Relaxed structures from a DFT study of As on Ga's site at the As core of the 90° Shockley partial in GaAs (F-43m)

They can include metastable forms and reference structures, such as a clean host or a free molecule. Learned potentials proposed many of the starting structures, and made any amorphous part.

The defect in the dipole's cell (As289Ga287, charge -2), relaxed in r2SCAN:
576
Lattice="19.6274 -19.6999 0.0151 21.968 19.6999 -0.0305 0 0 16.0337" pbc="T T T"
As 20.44 -16.83 0.011
Ga 22.729 -16.004 0.01
As 22.627 -13.548 0.005
Ga 18.018 -12.702 0.007
As 10.983 -10.262 0.014
As 17.973 -10.243 0.004
Ga 20.29 -9.433 0.003
As 20.312 -6.976 0.003
Ga 22.629 -6.158 0
Ga 29.46 -6.228 0.011
Ga 8.591 -6.126 0.014
As 29.47 -3.813 0.015
As 8.498 -3.668 0.016
As 22.736 -3.703 -0.004
As 36.169 -3.715 0.03
Ga 3.808 -2.876 0.015
Ga 18.177 -2.865 -0.002
Ga 25.057 -2.88 -0.003
As 18.522 -0.42 -0.003
Ga 27.927 0.283 0.031
Ga 1.123 0.411 0.026
As 21.154 2.867 -0.005
Ga 30.668 3.485 -0.002
Ga 23.499 3.687 -0.002
Ga 16.646 3.763 -0.001
As 30.643 6.015 0.017
As 23.595 6.147 -0.005
As 16.712 6.2 0.003
Ga 25.935 6.943 0.002
Ga 32.954 6.943 -0.012
Ga 19.007 7.001 -0.004
As 12.129 9.427 -0.014
As 19.019 9.45 0.001
As 25.955 9.411 -0.005
Ga 28.283 10.231 0.005
Ga 14.414 10.258 0.026
Ga 21.32 10.265 -0.008
As 21.274 12.721 -0.009
As 28.248 12.702 -0.01
Ga 16.648 13.531 0.008
Ga 23.58 13.535 -0.013
As 23.471 15.991 -0.019
Ga 18.814 16.822 -0.01
Ga 31.701 -2.856 0.125
As 3.461 -0.422 0.081
As 31.368 -0.418 0.131
Ga 7.913 0.394 0.057
As 14.366 12.706 0.071
Ga 13.883 0.625 0.269
Ga 11.643 0.612 1.302
As 12.232 -3.572 1.85
Ga 12.17 -6.055 1.94
As 34.836 -0.386 1.915
Ga 24.312 0.396 1.942
As 10.976 2.935 1.894
Ga 8.713 7.021 1.943
As 16.993 -16.806 2.013
Ga 19.295 -15.988 2.016
As 19.178 -13.534 2.011
As 26.055 -13.506 1.986
Ga 14.515 -12.71 2.014
Ga 21.48 -12.722 2.008
As 21.432 -10.27 2.006
As 14.482 -10.238 2.005
As 28.311 -10.249 1.986
Ga 30.62 -9.473 2.001
Ga 9.817 -9.406 2.022
Ga 16.811 -9.418 2.012
Ga 23.731 -9.448 2.006
As 16.835 -6.954 2.017
As 23.74 -7.005 2.005
As 30.592 -7.047 2.009
As 9.824 -6.91 2.012
Ga 26.041 -6.203 2.001
Ga 19.17 -6.147 2.01
As 26.099 -3.769 2
As 5.024 -3.683 2.026
As 19.288 -3.689 2.015
Ga 21.626 -2.862 2.001
Ga 28.369 -2.918 2.002
Ga 34.998 -2.877 2.029
Ga 14.674 -2.808 1.977
As 28.949 -0.581 2.036
As 21.948 -0.415 1.988
Ga 17.492 0.416 2.028
Ga 39.29 0.44 1.981
As 31.986 2.711 2.026
As 24.667 2.845 1.986
As 4.248 2.868 2
As 17.721 2.875 2.001
Ga 27.073 3.609 1.996
Ga 20.029 3.698 2
Ga 34.297 3.66 2
Ga 6.501 3.753 1.959
Ga 13.217 3.827 1.966
As 27.113 6.092 1.993
As 34.161 6.129 1.989
As 13.274 6.246 1.997
As 20.133 6.157 1.998
Ga 29.471 6.875 2.021
Ga 15.573 7.009 2.005
Ga 22.447 6.978 1.997
As 15.571 9.448 2.016
As 22.474 9.439 1.996
As 29.476 9.382 2.001
Ga 17.862 10.265 2.002
Ga 24.793 10.255 1.995
As 17.814 12.714 2.002
As 24.76 12.719 1.992
Ga 20.104 13.535 1.993
Ga 27.08 13.553 1.996
As 19.991 15.989 1.985
Ga 22.276 16.814 1.981
As 21.973 19.273 1.985
Ga 32.838 -6.131 2.085
Ga 7.342 -2.799 2.063
As 15.204 -0.398 2.056
Ga 4.659 0.419 2.068
As 32.728 -3.666 2.186
As 7.04 -0.343 2.203
As 32.423 0.218 2.213
As 11.754 -0.363 3.629
Ga 11.184 -2.752 3.91
Ga 27.657 0.265 3.888
Ga 9.865 3.805 3.924
As 9.854 6.236 3.939
As 20.448 -16.827 4.021
Ga 22.739 -16.001 4.022
As 15.704 -13.522 4.018
As 22.625 -13.55 4.014
Ga 18.018 -12.708 4.017
Ga 24.916 -12.725 4.006
As 10.981 -10.279 4.019
As 17.975 -10.252 4.012
As 24.865 -10.282 4.006
Ga 27.159 -9.476 3.996
Ga 13.301 -9.393 4.002
Ga 20.29 -9.44 4.011
As 20.312 -6.985 4.01
As 27.147 -7.05 4.006
As 13.315 -6.902 3.981
Ga 29.451 -6.299 4.018
Ga 22.623 -6.162 4.007
Ga 15.67 -6.109 4.019
Ga 8.668 -6.014 4.022
As 29.406 -3.903 3.995
As 22.725 -3.711 4.008
As 36.199 -3.713 4.003
As 15.762 -3.642 4.029
As 8.695 -3.504 4.028
Ga 3.781 -2.887 4.017
Ga 25.039 -2.895 3.998
Ga 18.144 -2.847 4.017
As 25.315 -0.452 3.98
As 3.452 -0.429 4.018
As 38.197 -0.41 3.985
Ga 1.135 0.416 4.001
Ga 14.051 0.398 4.043
Ga 20.852 0.417 4.022
Ga 35.874 0.449 3.962
As 28.198 2.718 4.006
As 14.29 2.873 3.953
As 21.163 2.868 3.999
As 35.484 2.888 4.02
As 7.582 2.996 3.988
Ga 16.585 3.694 3.997
Ga 23.509 3.684 3.985
Ga 37.794 3.723 3.997
As 30.644 5.957 4.012
As 23.607 6.15 3.992
As 16.682 6.152 4.003
Ga 32.946 6.921 3.998
Ga 12.143 7.031 3.998
Ga 18.984 6.971 3.999
Ga 25.946 6.957 3.986
As 19.006 9.425 3.999
As 25.977 9.434 3.991
As 12.128 9.457 4.003
Ga 14.422 10.26 4.013
Ga 21.308 10.25 3.998
Ga 28.312 10.268 3.992
As 14.384 12.7 4.03
As 21.265 12.707 3.995
As 28.308 12.76 3.99
Ga 16.662 13.534 4.002
Ga 23.569 13.524 3.993
As 23.451 15.98 3.987
Ga 18.838 16.827 3.989
As 18.503 -0.404 4.075
Ga 30.663 3.389 4.077
Ga 31.555 -2.858 4.251
Ga 8.078 0.607 4.29
As 30.947 -0.477 4.732
Ga 10.313 0.6 5.326
As 28.742 -0.663 5.876
As 34.781 -0.457 5.926
As 10.949 2.923 5.904
As 16.991 -16.82 6.035
Ga 19.292 -15.995 6.03
As 19.174 -13.54 6.024
As 26.051 -13.508 6.024
Ga 14.515 -12.701 6.017
Ga 21.478 -12.726 6.021
As 21.429 -10.272 6.018
As 28.31 -10.261 5.999
As 14.484 -10.233 6.004
Ga 23.729 -9.451 6.009
Ga 30.61 -9.472 6.026
Ga 9.815 -9.409 6.018
Ga 16.813 -9.423 6.014
As 16.842 -6.964 6.01
As 23.735 -7.008 6.014
As 30.597 -7.049 6.031
As 9.822 -6.914 6.023
Ga 19.173 -6.153 6.013
Ga 26.038 -6.217 6.01
Ga 12.165 -6.057 6.004
As 26.079 -3.784 6.018
As 4.998 -3.714 6.011
As 19.291 -3.698 6.011
As 12.218 -3.568 6.003
Ga 28.376 -3.055 6.001
Ga 21.626 -2.869 6.011
Ga 35.055 -2.913 6.008
Ga 7.302 -2.82 6.011
As 21.953 -0.423 6.018
Ga 24.274 0.418 5.988
Ga 39.32 0.425 5.985
As 4.242 2.87 6.014
As 17.699 2.872 6.008
As 24.642 2.862 5.995
Ga 27.024 3.649 5.964
Ga 13.239 3.72 5.966
Ga 20.022 3.688 5.999
Ga 34.258 3.687 6.035
Ga 6.505 3.752 6.018
As 27.098 6.12 5.991
As 13.262 6.17 5.984
As 20.127 6.15 6.003
As 34.165 6.15 6.006
Ga 29.456 6.897 5.986
Ga 8.715 7.004 5.961
Ga 15.554 6.986 6.003
Ga 22.445 6.967 5.995
As 15.562 9.433 6.012
As 22.47 9.428 5.999
As 29.47 9.396 5.992
Ga 17.86 10.245 6
Ga 24.789 10.24 5.994
As 17.82 12.692 5.993
As 24.75 12.702 5.993
Ga 20.108 13.53 6
Ga 27.066 13.53 5.987
As 19.999 15.985 5.992
Ga 22.285 16.817 5.996
As 22.025 19.281 5.996
Ga 32.881 -6.236 6.066
As 32.828 -3.809 6.104
Ga 14.627 -2.779 6.055
As 6.756 -0.408 6.092
Ga 4.477 0.406 6.056
Ga 17.314 0.426 6.072
As 31.96 2.77 6.14
As 14.921 -0.328 6.196
Ga 32.479 0.334 6.413
As 10.202 -0.39 7.635
Ga 10.807 -2.778 7.91
Ga 27.798 0.382 7.902
Ga 35.906 0.367 7.906
Ga 9.88 3.77 7.923
As 20.452 -16.831 8.034
Ga 22.737 -16 8.031
As 15.686 -13.534 8.026
As 22.633 -13.543 8.024
Ga 18.005 -12.713 8.027
Ga 24.914 -12.682 8.016
As 10.978 -10.26 8.03
As 17.966 -10.252 8.023
As 24.879 -10.241 8.015
Ga 13.308 -9.419 8.011
Ga 20.285 -9.437 8.021
Ga 27.183 -9.439 8.003
As 20.309 -6.979 8.023
As 27.193 -6.998 8.013
As 13.344 -6.945 7.988
Ga 22.626 -6.157 8.019
Ga 29.501 -6.209 8.034
Ga 8.59 -6.125 8.027
Ga 15.691 -6.139 8.016
As 29.547 -3.765 8.027
As 36.211 -3.781 7.996
As 8.497 -3.667 8.031
As 15.815 -3.682 8.012
As 22.731 -3.7 8.022
Ga 3.811 -2.881 8.033
Ga 18.172 -2.864 8.019
Ga 25.05 -2.875 8.012
As 18.517 -0.419 8.019
As 25.422 -0.43 7.959
As 38.224 -0.435 7.984
Ga 20.84 0.422 8.005
As 28.182 2.823 7.975
As 35.461 2.817 8.019
As 7.638 2.873 7.997
As 21.15 2.871 8.009
As 14.366 3.005 8.004
Ga 30.594 3.591 8.048
Ga 23.494 3.692 7.998
Ga 37.765 3.706 8.011
Ga 16.646 3.766 8.011
As 30.607 6.082 8.018
As 9.847 6.202 7.959
As 16.71 6.205 8.012
As 23.593 6.151 8.005
Ga 25.932 6.949 8
Ga 32.94 6.946 8.005
Ga 12.144 6.984 7.988
Ga 19.008 7.001 8.008
As 12.133 9.412 7.997
As 19.017 9.449 8.01
As 25.952 9.415 8.003
Ga 14.425 10.225 8.026
Ga 28.282 10.229 7.999
Ga 21.321 10.26 8.006
As 21.275 12.715 8.005
As 28.247 12.701 7.997
Ga 16.674 13.481 8.001
Ga 23.581 13.529 8.002
As 23.473 15.985 7.999
Ga 18.836 16.801 7.998
As 3.475 -0.426 8.105
Ga 1.145 0.411 8.059
Ga 7.912 0.392 8.073
As 14.39 12.661 8.055
Ga 31.859 -3.019 8.189
Ga 13.885 0.624 8.284
As 32.43 -0.643 8.7
Ga 11.644 0.611 9.317
As 34.708 -0.611 9.801
As 12.231 -3.568 9.867
As 28.726 -0.487 9.944
As 10.976 2.932 9.91
As 17 -16.821 10.029
Ga 19.299 -15.989 10.034
As 19.178 -13.536 10.027
As 26.053 -13.512 10.004
Ga 14.471 -12.75 10.028
Ga 21.482 -12.717 10.025
As 14.463 -10.265 10.022
As 21.439 -10.263 10.022
As 28.306 -10.264 10.003
Ga 30.615 -9.511 10.014
Ga 9.815 -9.393 10.035
Ga 16.796 -9.435 10.029
Ga 23.74 -9.435 10.021
As 30.599 -7.092 10.022
As 16.828 -6.966 10.034
As 23.759 -6.986 10.02
As 9.822 -6.901 10.027
Ga 19.163 -6.153 10.028
Ga 26.065 -6.178 10.014
Ga 12.17 -6.05 9.957
As 5.024 -3.689 10.044
As 19.282 -3.692 10.035
As 26.146 -3.725 10.011
Ga 35.095 -3.028 10.024
Ga 21.618 -2.861 10.022
Ga 28.457 -2.945 10.021
Ga 14.672 -2.805 9.995
As 21.94 -0.412 10.014
Ga 17.492 0.421 10.049
Ga 24.294 0.415 9.971
Ga 39.285 0.422 9.998
As 4.252 2.863 10.018
As 17.722 2.881 10.018
As 24.641 2.862 10.004
Ga 27.025 3.648 10.006
Ga 34.153 3.555 10.006
Ga 6.502 3.748 9.977
Ga 20.031 3.703 10.019
Ga 13.219 3.823 9.982
As 27.096 6.122 10.009
As 34.105 6.064 10.001
As 13.276 6.241 10.013
As 20.132 6.162 10.017
Ga 29.441 6.933 10.027
Ga 8.71 7.007 9.96
Ga 15.576 7.002 10.021
Ga 22.449 6.977 10.015
As 15.574 9.437 10.033
As 22.473 9.438 10.015
As 29.464 9.421 10.014
Ga 17.866 10.252 10.02
Ga 24.794 10.25 10.013
As 17.819 12.698 10.021
As 24.759 12.714 10.011
Ga 20.107 13.523 10.012
Ga 27.08 13.546 10.012
As 19.995 15.975 10.004
Ga 22.278 16.807 10
As 21.972 19.266 10.006
Ga 32.884 -6.305 10.113
Ga 7.342 -2.802 10.08
As 15.204 -0.395 10.075
Ga 4.665 0.415 10.091
As 31.703 2.753 10.094
As 32.848 -3.887 10.21
As 7.044 -0.346 10.223
Ga 30.982 0.374 10.357
As 11.753 -0.362 11.647
Ga 11.184 -2.751 11.928
As 38.107 -0.427 11.949
Ga 35.726 0.405 11.914
Ga 9.865 3.798 11.941
As 20.455 -16.831 12.034
Ga 22.743 -16.001 12.037
As 15.686 -13.542 12.025
As 22.626 -13.55 12.029
Ga 18.006 -12.719 12.028
Ga 24.916 -12.726 12.022
As 10.98 -10.261 12.032
As 17.971 -10.259 12.026
As 24.864 -10.281 12.022
Ga 27.159 -9.48 12.011
Ga 13.301 -9.387 12.016
Ga 20.288 -9.441 12.025
As 27.147 -7.051 12.018
As 20.317 -6.984 12.024
As 13.315 -6.898 11.996
Ga 29.456 -6.334 12.021
Ga 22.63 -6.155 12.021
Ga 15.67 -6.107 12.035
Ga 8.668 -6.012 12.041
As 29.444 -3.927 12.009
As 22.741 -3.702 12.017
As 15.762 -3.64 12.046
As 8.695 -3.503 12.047
Ga 3.78 -2.892 12.037
Ga 25.059 -2.881 12.013
Ga 18.142 -2.844 12.035
As 3.45 -0.433 12.037
As 25.341 -0.43 12
Ga 1.131 0.411 12.02
Ga 20.854 0.421 12.05
Ga 27.663 0.366 11.951
As 28.165 2.804 12.03
As 14.291 2.875 11.972
As 21.163 2.872 12.022
As 35.436 2.854 11.991
As 7.582 2.992 12.006
Ga 16.586 3.697 12.018
Ga 23.507 3.689 12.02
Ga 37.765 3.698 11.986
As 9.853 6.228 11.956
As 16.682 6.155 12.027
As 23.607 6.154 12.018
Ga 32.944 6.945 12.006
Ga 12.143 7.018 12.016
Ga 18.984 6.974 12.023
Ga 25.946 6.959 12.022
As 12.129 9.441 12.022
As 19.003 9.43 12.027
As 25.975 9.435 12.017
Ga 21.307 10.249 12.021
Ga 28.307 10.274 12.022
As 21.262 12.706 12.02
As 28.306 12.764 12.014
Ga 16.672 13.497 12.036
Ga 23.568 13.521 12.014
As 23.449 15.976 12.009
Ga 18.837 16.818 12.005
As 36.216 -3.757 12.057
As 18.504 -0.4 12.096
Ga 14.05 0.4 12.062
Ga 30.582 3.612 12.084
As 30.603 6.095 12.053
Ga 14.433 10.214 12.052
As 14.404 12.641 12.094
Ga 31.663 -3.046 12.193
Ga 8.079 0.604 12.31
As 31.154 -0.647 12.602
Ga 10.314 0.599 13.346
As 28.876 -0.628 13.813
As 10.95 2.922 13.923
As 16.983 -16.82 14.024
Ga 19.289 -15.998 14.033
As 19.172 -13.541 14.034
As 26.05 -13.51 14.04
Ga 14.522 -12.693 14.028
Ga 21.477 -12.725 14.034
As 21.431 -10.269 14.032
As 28.307 -10.265 14.015
As 14.488 -10.227 14.016
Ga 30.608 -9.478 14.038
Ga 9.817 -9.405 14.041
Ga 16.817 -9.419 14.028
Ga 23.732 -9.446 14.024
As 30.587 -7.057 14.049
As 16.846 -6.961 14.023
As 23.744 -6.998 14.026
As 9.823 -6.911 14.042
Ga 19.178 -6.15 14.027
Ga 26.049 -6.201 14.024
Ga 12.166 -6.055 14.021
As 26.108 -3.758 14.021
As 4.998 -3.714 14.032
As 19.298 -3.695 14.022
As 12.218 -3.567 14.02
Ga 28.417 -3.033 14.002
Ga 21.635 -2.867 14.024
Ga 35.035 -2.929 14.041
Ga 7.302 -2.82 14.03
As 34.799 -0.468 13.957
As 21.977 -0.422 14.035
Ga 24.309 0.413 14.034
Ga 39.258 0.42 13.971
As 31.954 2.811 14.03
As 4.242 2.869 14.031
As 17.699 2.873 14.028
As 24.646 2.86 14.03
Ga 27.027 3.641 14.042
Ga 13.239 3.721 13.986
Ga 20.022 3.689 14.023
Ga 34.251 3.714 14.009
Ga 6.505 3.75 14.034
As 27.1 6.116 14.034
As 13.262 6.171 14.007
As 20.127 6.151 14.025
As 34.17 6.171 14.007
Ga 8.714 7.001 13.976
Ga 15.555 6.982 14.034
Ga 22.445 6.968 14.022
As 22.47 9.428 14.022
As 29.466 9.414 14.035
Ga 24.79 10.24 14.021
Ga 17.857 10.251 14.035
As 17.814 12.702 14.045
As 24.75 12.702 14.015
Ga 20.101 13.536 14.024
Ga 27.066 13.529 14.012
As 19.988 15.994 14.021
Ga 22.276 16.82 14.014
As 21.984 19.282 13.996
Ga 32.868 -6.24 14.099
Ga 14.627 -2.777 14.072
As 6.755 -0.409 14.111
Ga 4.476 0.405 14.072
Ga 17.312 0.427 14.09
Ga 29.447 6.923 14.063
As 15.564 9.427 14.06
As 32.806 -3.81 14.179
As 14.919 -0.327 14.214
Ga 32.553 0.41 14.259
As 10.202 -0.39 15.654
Ga 10.807 -2.779 15.929
Ga 35.899 0.456 15.923
Ga 9.88 3.774 15.941
As 15.703 -13.513 16.036
Ga 24.907 -12.689 16.031
As 24.868 -10.252 16.031
Ga 27.169 -9.453 16.017
Ga 13.314 -9.417 16.026
As 27.164 -7.021 16.029
As 13.347 -6.943 16.003
Ga 15.695 -6.137 16.031
As 15.818 -3.681 16.026
As 25.487 -0.45 15.977
As 38.203 -0.413 16.004
Ga 20.846 0.418 16.018
As 28.239 2.757 16.012
As 7.638 2.876 16.015
As 35.485 2.891 15.995
As 14.365 3.005 16.023
Ga 37.794 3.729 16.005
As 9.847 6.208 15.976
Ga 12.143 6.996 16.007
